Relaxed surfaces of MoGe (P213)

Miller indices refer to the conventional cell with roughly a = 5.0 Å. A slab's termination, or an adsorbate's site, needn't be the most stable one. Unless it was free, the lattice is the bulk crystal's, which may come from another functional.

A (100) slab (8 Ge and 8 Mo atoms), relaxed in RPBE:
16
Lattice="5.0249 0 0 0 5.0249 0 0 0 23.2594" pbc="T T F"
Ge 0.902 2.849 7.222
Mo 3.504 2.089 7.589
Ge 2.869 4.66 8.194
Mo 0.421 0.442 8.53
Mo 4.376 3.136 9.681
Ge 1.959 2.004 9.88
Ge 4.547 0.477 10.932
Mo 2.009 4.44 10.942
Mo 3.016 1.928 12.318
Ge 0.478 2.99 12.328
Ge 3.066 4.517 13.379
Mo 0.649 0.624 13.578
Mo 4.604 2.954 14.729
Ge 2.156 2.148 15.065
Mo 1.521 4.601 15.67
Ge 4.123 0.336 16.038

A (100) slab with H added as an adsorbate (8 Ge, 1 H and 8 Mo atoms), relaxed in RPBE with the first 10 atoms held:
17
Lattice="5.0249 0 0 0 5.0249 0 0 0 23.2594" pbc="T T F"
Ge 0.902 2.849 5.972
Mo 3.504 2.089 6.339
Ge 2.869 4.66 6.944
Mo 0.421 0.442 7.28
Mo 4.376 3.136 8.431
Ge 1.959 2.004 8.63
Ge 4.547 0.477 9.682
Mo 2.009 4.44 9.692
Mo 3.016 1.928 11.068
Ge 0.478 2.99 11.078
Ge 3.068 4.517 12.116
Mo 0.636 0.625 12.351
Mo 4.625 3.041 13.54
Ge 2.205 2.117 13.715
Mo 1.544 4.553 14.452
Ge 4.14 0.505 14.778
H 0.452 3.22 15.21

A (100) slab with H added as an adsorbate (8 Ge, 1 H and 8 Mo atoms), relaxed in RPBE with the first 10 atoms held:
17
Lattice="5.0249 0 0 0 5.0249 0 0 0 23.2594" pbc="T T F"
Ge 0.902 2.849 5.972
Mo 3.504 2.089 6.339
Ge 2.869 4.66 6.944
Mo 0.421 0.442 7.28
Mo 4.376 3.136 8.431
Ge 1.959 2.004 8.63
Ge 4.547 0.477 9.682
Mo 2.009 4.44 9.692
Mo 3.016 1.928 11.068
Ge 0.478 2.99 11.078
Ge 3.08 4.516 12.097
Mo 0.662 0.613 12.304
Mo 4.538 2.966 13.495
Ge 2.076 2.074 13.861
Mo 1.671 4.551 14.434
Ge 4.213 0.374 14.681
H 1.522 0.79 15.627
